Relaxed structures from a DFT study of HfCl4 adsorbed on α-cristobalite SiO2(101) with 4.9 Si-H per nm²

They can include metastable forms and reference structures, such as a clean host or a free molecule. Learned potentials proposed many of the starting structures, and made any amorphous part.

A slab (Cl4H16HfO56Si32), relaxed in r2SCAN+rVV10 with the first 40 atoms held:
109
Lattice="12.8567 0 0 -2.0524 12.6918 0 0 0 29" pbc="T T F"
H 7.08 2.814 5
H 3.353 5.987 5
H -0.375 9.16 5
H 8.755 12.333 5
H 1.73 0.184 5.474
H 10.859 3.357 5.474
H 7.132 6.53 5.474
H 3.405 9.703 5.474
O 5.86 1.102 6.332
O 2.133 4.275 6.332
O 11.262 7.448 6.332
O 7.535 10.621 6.332
Si 6.589 2.542 6.355
Si 2.862 5.715 6.355
Si -0.866 8.888 6.355
Si 8.264 12.061 6.355
Si 2.254 0.294 6.843
O 9.267 0.518 6.773
Si 11.383 3.467 6.843
O 5.539 3.691 6.773
Si 7.656 6.64 6.843
O 1.812 6.864 6.773
Si 3.929 9.813 6.843
O 10.941 10.037 6.773
O 0 2.816 6.898
O 9.129 5.989 6.898
O 5.402 9.162 6.898
O 1.675 12.335 6.898
Si 5.232 0.017 7.345
O 2.383 1.84 7.29
Si 1.505 3.19 7.345
O 11.512 5.013 7.29
Si 10.634 6.363 7.345
O 7.785 8.186 7.29
Si 6.907 9.536 7.345
O 4.058 11.358 7.29
O 7.806 2.577 7.414
O 4.078 5.75 7.414
O 0.351 8.923 7.414
O 9.48 12.096 7.414
Si 9.103 1.719 7.845
Si 5.376 4.892 7.844
Si 1.649 8.064 7.844
Si 10.779 11.239 7.844
O 10.408 2.672 7.866
O 6.68 5.847 7.865
O 2.953 9.019 7.865
O -0.774 12.193 7.866
O 5.265 0.643 8.836
O 1.537 3.817 8.836
O 10.672 6.987 8.835
O 6.938 10.163 8.835
O 8.893 1.126 9.329
O 5.174 4.298 9.329
O 1.444 7.466 9.327
O 10.581 10.646 9.331
Si 4.701 0.37 10.322
O 0.218 2.111 10.315
Si 0.971 3.542 10.321
O 9.347 5.291 10.327
Si 10.106 6.718 10.32
O 5.623 8.46 10.325
Si 6.373 9.892 10.32
O 1.897 11.631 10.321
O 3.661 1.534 10.732
O -0.068 4.707 10.734
O 9.071 7.892 10.716
O 5.335 11.055 10.733
Si 9.502 1.282 10.818
Si 5.78 4.455 10.819
Si 2.053 7.621 10.816
Si -1.671 10.807 10.82
O 10.968 0.609 10.89
O 7.246 3.784 10.903
O 3.52 6.951 10.896
O -0.206 10.14 10.919
O 9.656 2.836 11.239
O 5.931 6.009 11.242
O 2.205 9.176 11.232
Si 12.471 1.011 11.34
Si 8.755 4.177 11.344
Si 5.026 7.348 11.341
Si 1.312 10.52 11.345
O -1.537 12.358 11.256
O 5.901 0.398 11.405
O 2.171 3.567 11.404
O 11.305 6.747 11.404
O 7.579 9.923 11.397
O 8.513 0.522 11.84
Si 3.491 2.724 11.825
O 4.786 3.695 11.836
Si -0.236 5.898 11.827
O 1.063 6.863 11.838
Si 8.892 9.072 11.816
O 10.193 10.043 11.842
Si 5.166 12.244 11.828
H 12.499 1.539 12.711
H 8.796 4.687 12.723
H 5.062 7.861 12.719
H 1.376 11.025 12.723
H 3.317 2.184 13.176
H -0.416 5.357 13.178
H 8.71 8.511 13.158
H 4.989 11.7 13.178
Cl 8.75 11.54 14.435
Cl -1.293 8.853 14.649
Cl -0.481 12.53 14.635
Hf 10.825 10.951 15.262
Cl 10.684 10.989 17.554

A slab (Cl4H16HfO56Si32), relaxed in r2SCAN+rVV10 with the first 40 atoms held:
109
Lattice="12.8567 0 0 -2.0524 12.6918 0 0 0 29" pbc="T T F"
H 7.08 2.814 5
H 3.353 5.987 5
H -0.375 9.16 5
H 8.755 12.333 5
H 1.73 0.184 5.474
H 10.859 3.357 5.474
H 7.132 6.53 5.474
H 3.405 9.703 5.474
O 5.86 1.102 6.332
O 2.133 4.275 6.332
O 11.262 7.448 6.332
O 7.535 10.621 6.332
Si 6.589 2.542 6.355
Si 2.862 5.715 6.355
Si -0.866 8.888 6.355
Si 8.264 12.061 6.355
Si 2.254 0.294 6.843
O 9.267 0.518 6.773
Si 11.383 3.467 6.843
O 5.539 3.691 6.773
Si 7.656 6.64 6.843
O 1.812 6.864 6.773
Si 3.929 9.813 6.843
O 10.941 10.037 6.773
O 0 2.816 6.898
O 9.129 5.989 6.898
O 5.402 9.162 6.898
O 1.675 12.335 6.898
Si 5.232 0.017 7.345
O 2.383 1.84 7.29
Si 1.505 3.19 7.345
O 11.512 5.013 7.29
Si 10.634 6.363 7.345
O 7.785 8.186 7.29
Si 6.907 9.536 7.345
O 4.058 11.358 7.29
O 7.806 2.577 7.414
O 4.078 5.75 7.414
O 0.351 8.923 7.414
O 9.48 12.096 7.414
Si 9.104 1.719 7.845
Si 5.376 4.892 7.846
Si 1.649 8.065 7.846
Si 10.779 11.24 7.842
O 10.408 2.673 7.865
O 6.68 5.847 7.864
O 2.953 9.019 7.864
O -0.774 12.193 7.865
O 5.263 0.641 8.836
O 1.532 3.816 8.836
O 10.673 6.986 8.835
O 6.932 10.162 8.836
O 8.9 1.124 9.33
O 5.176 4.301 9.332
O 1.444 7.473 9.331
O 10.579 10.648 9.329
Si 4.696 0.379 10.323
O 0.207 2.124 10.33
Si 0.965 3.552 10.322
O 9.335 5.286 10.316
Si 10.101 6.706 10.314
O 5.596 8.462 10.316
Si 6.346 9.891 10.313
O 1.888 11.641 10.331
O 3.659 1.548 10.724
O -0.069 4.723 10.728
O 9.058 7.884 10.7
O 5.321 11.061 10.731
Si 9.502 1.281 10.822
Si 5.773 4.461 10.826
Si 2.042 7.631 10.825
Si -1.668 10.815 10.816
O 10.968 0.611 10.906
O 7.238 3.789 10.918
O 3.504 6.953 10.916
O -0.21 10.137 10.913
O 9.65 2.836 11.241
O 5.921 6.017 11.243
O 2.2 9.186 11.239
O -1.528 12.365 11.244
Si 8.75 4.178 11.348
Si 5.013 7.353 11.348
O 5.896 0.408 11.405
Si 12.473 1.013 11.35
O 2.166 3.578 11.403
O 11.285 6.74 11.409
O 7.554 9.908 11.395
Si 1.302 10.528 11.352
O 8.509 0.52 11.839
Si 3.484 2.732 11.824
O 4.777 3.704 11.841
Si -0.246 5.903 11.832
O 1.04 6.884 11.842
Si 8.892 9.091 11.757
O 10.179 10.05 11.822
Si 5.157 12.25 11.83
H 12.514 1.521 12.729
H 8.807 4.699 12.722
H 5.063 7.878 12.72
H 1.345 11.037 12.731
H 8.718 8.49 13.099
H 3.304 2.181 13.17
H -0.421 5.349 13.177
H 4.978 11.701 13.177
Cl 11.159 8.283 14.71
Cl 8.27 10.921 14.701
Cl 7.461 7.124 15.159
Hf 9.012 8.832 15.388
Cl 9.214 9.065 17.667

A slab (Cl4H16HfO56Si32), relaxed in r2SCAN+rVV10 with the first 40 atoms held:
109
Lattice="12.8567 0 0 -2.0524 12.6918 0 0 0 29" pbc="T T F"
H 7.08 2.814 5
H 3.353 5.987 5
H -0.375 9.16 5
H 8.755 12.333 5
H 1.73 0.184 5.474
H 10.859 3.357 5.474
H 7.132 6.53 5.474
H 3.405 9.703 5.474
O 5.86 1.102 6.332
O 2.133 4.275 6.332
O 11.262 7.448 6.332
O 7.535 10.621 6.332
Si 6.589 2.542 6.355
Si 2.862 5.715 6.355
Si -0.866 8.888 6.355
Si 8.264 12.061 6.355
Si 2.254 0.294 6.843
O 9.267 0.518 6.773
Si 11.383 3.467 6.843
O 5.539 3.691 6.773
Si 7.656 6.64 6.843
O 1.812 6.864 6.773
Si 3.929 9.813 6.843
O 10.941 10.037 6.773
O 0 2.816 6.898
O 9.129 5.989 6.898
O 5.402 9.162 6.898
O 1.675 12.335 6.898
Si 5.232 0.017 7.345
O 2.383 1.84 7.29
Si 1.505 3.19 7.345
O 11.512 5.013 7.29
Si 10.634 6.363 7.345
O 7.785 8.186 7.29
Si 6.907 9.536 7.345
O 4.058 11.358 7.29
O 7.806 2.577 7.414
O 4.078 5.75 7.414
O 0.351 8.923 7.414
O 9.48 12.096 7.414
Si 9.103 1.719 7.845
Si 5.376 4.892 7.845
Si 1.649 8.064 7.845
Si 10.779 11.239 7.844
O 10.408 2.672 7.865
O 6.68 5.846 7.865
O 2.953 9.018 7.865
O -0.774 12.193 7.865
O 5.264 0.643 8.836
O 1.535 3.818 8.835
O 10.673 6.986 8.835
O 6.939 10.162 8.835
O 8.896 1.126 9.329
O 5.174 4.3 9.33
O 1.443 7.467 9.328
O 10.583 10.645 9.331
Si 4.696 0.374 10.321
O 0.208 2.125 10.322
Si 0.968 3.551 10.321
O 9.341 5.303 10.335
Si 10.105 6.727 10.321
O 5.618 8.465 10.326
Si 6.371 9.895 10.321
O 1.886 11.638 10.32
O 3.659 1.541 10.729
O -0.066 4.72 10.733
O 9.077 7.908 10.71
O 5.334 11.062 10.729
Si 9.5 1.286 10.82
Si 5.777 4.458 10.821
Si 2.051 7.627 10.816
Si -1.673 10.815 10.82
O 10.964 0.613 10.9
O 7.244 3.79 10.907
O 3.517 6.956 10.899
O -0.211 10.143 10.93
O 9.654 2.842 11.236
O 5.928 6.013 11.243
O 2.204 9.183 11.227
O -1.534 12.368 11.244
Si 12.469 1.017 11.343
Si 8.753 4.183 11.347
Si 5.024 7.353 11.344
Si 1.309 10.525 11.347
O 5.895 0.399 11.405
O 2.169 3.574 11.403
O 11.304 6.756 11.404
O 7.573 9.925 11.402
O 8.507 0.529 11.841
Si 3.488 2.729 11.824
O 4.783 3.699 11.838
Si -0.237 5.908 11.829
O 1.06 6.874 11.842
Si 8.892 9.081 11.816
O 10.183 10.064 11.845
Si 5.163 12.248 11.826
H 12.502 1.535 12.718
H 8.797 4.687 12.728
H 5.061 7.865 12.722
H 1.381 11.03 12.725
H 3.311 2.186 13.174
H -0.419 5.363 13.178
H 8.716 8.51 13.154
H 4.987 11.701 13.175
Cl -1.165 8.816 14.513
Cl 8.777 11.396 14.563
Cl -0.487 12.522 14.607
Hf 10.916 10.859 15.251
Cl 10.904 10.797 17.547

A slab (Cl4H16HfO56Si32), relaxed in r2SCAN+rVV10 with the first 40 atoms held:
109
Lattice="12.8567 0 0 -2.0524 12.6918 0 0 0 29" pbc="T T F"
H 7.08 2.814 5
H 3.353 5.987 5
H -0.375 9.16 5
H 8.755 12.333 5
H 1.73 0.184 5.474
H 10.859 3.357 5.474
H 7.132 6.53 5.474
H 3.405 9.703 5.474
O 5.86 1.102 6.332
O 2.133 4.275 6.332
O 11.262 7.448 6.332
O 7.535 10.621 6.332
Si 6.589 2.542 6.355
Si 2.862 5.715 6.355
Si -0.866 8.888 6.355
Si 8.264 12.061 6.355
Si 2.254 0.294 6.843
O 9.267 0.518 6.773
Si 11.383 3.467 6.843
O 5.539 3.691 6.773
Si 7.656 6.64 6.843
O 1.812 6.864 6.773
Si 3.929 9.813 6.843
O 10.941 10.037 6.773
O 0 2.816 6.898
O 9.129 5.989 6.898
O 5.402 9.162 6.898
O 1.675 12.335 6.898
Si 5.232 0.017 7.345
O 2.383 1.84 7.29
Si 1.505 3.19 7.345
O 11.512 5.013 7.29
Si 10.634 6.363 7.345
O 7.785 8.186 7.29
Si 6.907 9.536 7.345
O 4.058 11.358 7.29
O 7.806 2.577 7.414
O 4.078 5.75 7.414
O 0.351 8.923 7.414
O 9.48 12.096 7.414
Si 9.104 1.719 7.845
Si 5.376 4.891 7.844
Si 1.648 8.066 7.842
Si 10.779 11.238 7.845
O 10.408 2.673 7.865
O 6.679 5.848 7.866
O 2.955 9.017 7.865
O -0.774 12.193 7.864
O 5.264 0.645 8.834
O 1.539 3.818 8.834
O 10.667 6.991 8.835
O 6.935 10.154 8.84
O 8.903 1.12 9.328
O 5.177 4.29 9.327
O 1.436 7.475 9.326
O 10.581 10.643 9.329
Si 4.71 0.366 10.323
O 0.238 2.107 10.323
Si 0.983 3.54 10.322
O 9.353 5.283 10.313
Si 10.104 6.713 10.321
Si 6.386 9.892 10.333
O 1.923 11.619 10.327
O 5.634 8.458 10.351
O 3.657 1.516 10.741
O -0.061 4.698 10.739
O 9.066 7.876 10.738
O 5.345 11.051 10.746
Si 9.52 1.277 10.813
Si 5.789 4.429 10.815
Si 2.045 7.624 10.813
Si -1.66 10.796 10.816
O 10.986 0.606 10.887
O 7.26 3.776 10.893
O 3.514 6.948 10.868
O -0.192 10.129 10.891
O 9.674 2.832 11.231
O 5.923 5.988 11.239
O -1.514 12.348 11.243
Si 12.493 0.997 11.339
Si 8.769 4.17 11.336
Si 5.018 7.32 11.315
O 2.213 9.171 11.251
Si 1.314 10.516 11.346
O 5.919 0.41 11.395
O 2.192 3.573 11.396
O 11.304 6.734 11.403
O 7.594 9.92 11.405
O 8.533 0.519 11.838
Si 3.497 2.713 11.829
O 4.81 3.658 11.834
Si -0.235 5.89 11.828
O 1.057 6.864 11.831
Si 8.909 9.069 11.83
O 10.21 10.03 11.836
Si 5.178 12.252 11.831
H 12.524 1.51 12.717
H 8.813 4.681 12.713
H 5.035 7.82 12.71
H 1.348 11.03 12.723
H 3.309 2.178 13.181
H -0.409 5.353 13.181
H 8.733 8.537 13.182
H 4.992 11.721 13.183
Cl 3.212 5.717 14.128
Cl 6.946 6.445 14.644
Cl 4.329 9.28 15.091
Hf 4.781 7.016 15.214
Cl 4.579 6.477 17.437
